Relaxed structures from a DFT study of an adlayer of CH on Si-terminated hexagonal MoSi2(10-11)

They can include metastable forms and reference structures, such as a clean host or a free molecule. Learned potentials proposed many of the starting structures, and made any amorphous part.

A slab (C14H14Mo18Si42), relaxed in rev-vdW-DF2 with the first 27 atoms held:
88
Lattice="10.3614 0 0 -1.1248 10.3002 0 0 0 22.5" pbc="T T F"
Si 4.466 0.665 6
Si 9.451 2.389 6.018
Si 7.545 4.098 6
Si 2.169 5.822 6.018
Si 0.262 7.532 6
Si 5.248 9.255 6.018
Si 1.502 1.751 6.596
Si 4.58 5.184 6.596
Si 7.659 8.617 6.596
Si 7.383 1.099 7.139
Mo 5.476 2.832 7.148
Si 0.1 4.532 7.139
Mo 8.555 6.265 7.148
Si 3.179 7.965 7.139
Mo 1.273 9.699 7.148
Mo 9.818 0.487 7.717
Mo 2.536 3.92 7.717
Mo 5.614 7.354 7.717
Si 3.408 1.566 8.296
Mo 8.417 3.292 8.287
Si 6.487 4.999 8.296
Mo 1.134 6.726 8.287
Si -0.796 8.433 8.296
Mo 4.213 10.159 8.287
Si 0.491 2.657 8.839
Si 3.57 6.09 8.839
Si 6.649 9.524 8.839
Si 9.481 5.546 9.323
Si 6.363 2.111 9.37
Si 7.556 7.213 9.369
Si 2.128 8.98 9.436
Si 4.416 3.785 9.528
Si 1.326 0.395 9.593
Si 8.804 1.442 10.004
Si 1.504 4.854 10.005
Si 4.524 8.314 9.983
Si 7.313 4.205 10.468
Si 0.048 7.611 10.488
Si 4.174 0.743 10.577
Mo 2.407 2.513 10.576
Mo 8.488 9.309 10.579
Mo 5.5 6.006 10.712
Mo 9.739 3.673 11.013
Mo 2.491 6.948 11.038
Mo 6.615 0.202 11.086
Mo 8.51 6.282 11.546
Mo 5.504 2.943 11.779
Si 6.637 8.136 11.841
Mo 1.108 9.721 11.876
Si 8.568 0.598 12.598
Si 7.868 3.095 12.572
C 9.552 2.222 12.653
Si 1.188 3.823 12.695
Si 3.933 5.078 12.725
C 9.785 5.056 12.729
Si 0.565 6.628 12.663
Si 4.439 7.526 12.72
C 2.707 8.294 12.684
Si 3.603 9.92 12.693
C 6.819 1.542 12.789
C 5.343 9.168 12.935
C 2.081 5.477 12.966
Si 3.015 2.132 13.125
Si 8.882 8.657 13.072
Si 6.404 5.825 13.174
Si 0.618 0.994 13.259
C 4.227 3.422 13.448
C 7.546 7.317 13.379
C 0.226 8.231 13.504
C 3.466 0.46 13.644
C 6.874 4.126 13.614
H 9.539 2.571 13.721
H 2.397 8.026 13.707
H 6.453 1.346 13.813
H 9.459 4.855 13.771
H 5.822 9.375 13.904
H 2.2 5.777 14.032
C 4.768 6.248 13.97
C 8.406 10.193 14.036
C 1.436 2.533 14.062
H 4.633 3.496 14.468
H 7.506 7.439 14.479
H 0.552 8.468 14.527
H 3.212 0.095 14.649
H 6.553 3.709 14.576
H 4.534 6.251 15.045
H 1.484 2.735 15.141
H 8.134 10.192 15.101

A slab (C14H14Mo18Si42), relaxed in rev-vdW-DF2 with the first 27 atoms held:
88
Lattice="10.3614 0 0 -1.1248 10.3002 0 0 0 22.5" pbc="T T F"
Si 4.466 0.665 6
Si 9.451 2.389 6.018
Si 7.545 4.098 6
Si 2.169 5.822 6.018
Si 0.262 7.532 6
Si 5.248 9.255 6.018
Si 1.502 1.751 6.596
Si 4.58 5.184 6.596
Si 7.659 8.617 6.596
Si 7.383 1.099 7.139
Mo 5.476 2.832 7.148
Si 0.1 4.532 7.139
Mo 8.555 6.265 7.148
Si 3.179 7.965 7.139
Mo 1.273 9.699 7.148
Mo 9.818 0.487 7.717
Mo 2.536 3.92 7.717
Mo 5.614 7.354 7.717
Si 3.408 1.566 8.296
Mo 8.417 3.292 8.287
Si 6.487 4.999 8.296
Mo 1.134 6.726 8.287
Si -0.796 8.433 8.296
Mo 4.213 10.159 8.287
Si 0.491 2.657 8.839
Si 3.57 6.09 8.839
Si 6.649 9.524 8.839
Si 9.44 5.538 9.349
Si 6.332 2.12 9.4
Si 2.165 8.992 9.388
Si 1.371 0.334 9.493
Si 4.424 3.84 9.498
Si 7.485 7.224 9.485
Si 8.73 1.462 9.989
Si 1.495 4.841 10.027
Si 4.613 8.294 9.97
Si 4.256 0.746 10.497
Mo 2.385 2.434 10.546
Si 7.268 4.192 10.54
Si -0.006 7.596 10.503
Mo 5.481 5.946 10.561
Mo 8.58 9.434 10.71
Mo 2.473 7.036 10.931
Mo 6.69 0.145 11.031
Mo 9.705 3.691 11.145
Mo 8.468 6.268 11.629
Si 0.336 1.399 11.747
Mo 5.312 2.96 11.76
Mo 1.299 9.671 11.843
Si 4.453 7.242 12.529
Si 3.796 9.864 12.533
C 2.109 5.755 12.648
C 2.798 8.318 12.589
Si 7.682 3.073 12.706
Si 0.434 6.689 12.687
Si 8.457 0.676 12.777
C 6.715 1.455 12.751
Si 1.153 4.171 12.768
Si 7.225 8.418 12.826
C 9.377 2.328 12.915
C 5.419 8.82 12.874
Si 2.734 1.888 13.002
Si 3.697 4.595 13.045
C 9.789 5.086 12.951
Si -0.895 9.463 13.153
C 1.228 0.762 13.274
Si 6.222 5.665 13.27
C 3.876 0.572 13.573
C 6.428 3.921 13.639
C 7.592 6.8 13.573
H 2.6 8.041 13.637
C 0.355 8.253 13.598
H 6.207 1.288 13.715
H 2.281 6.124 13.69
H 9.833 2.494 13.904
H 9.27 4.859 13.895
H 5.36 9.136 13.945
C 2.396 3.425 13.994
C 4.535 6.057 13.954
C 7.869 9.742 14.026
H 1.151 0.847 14.372
H 8.23 6.762 14.466
H 3.597 0.186 14.569
H 6.103 3.511 14.604
H 0.877 8.416 14.55
H 4.369 6.288 15.017
H 2.279 3.44 15.09
H 7.671 9.735 15.106
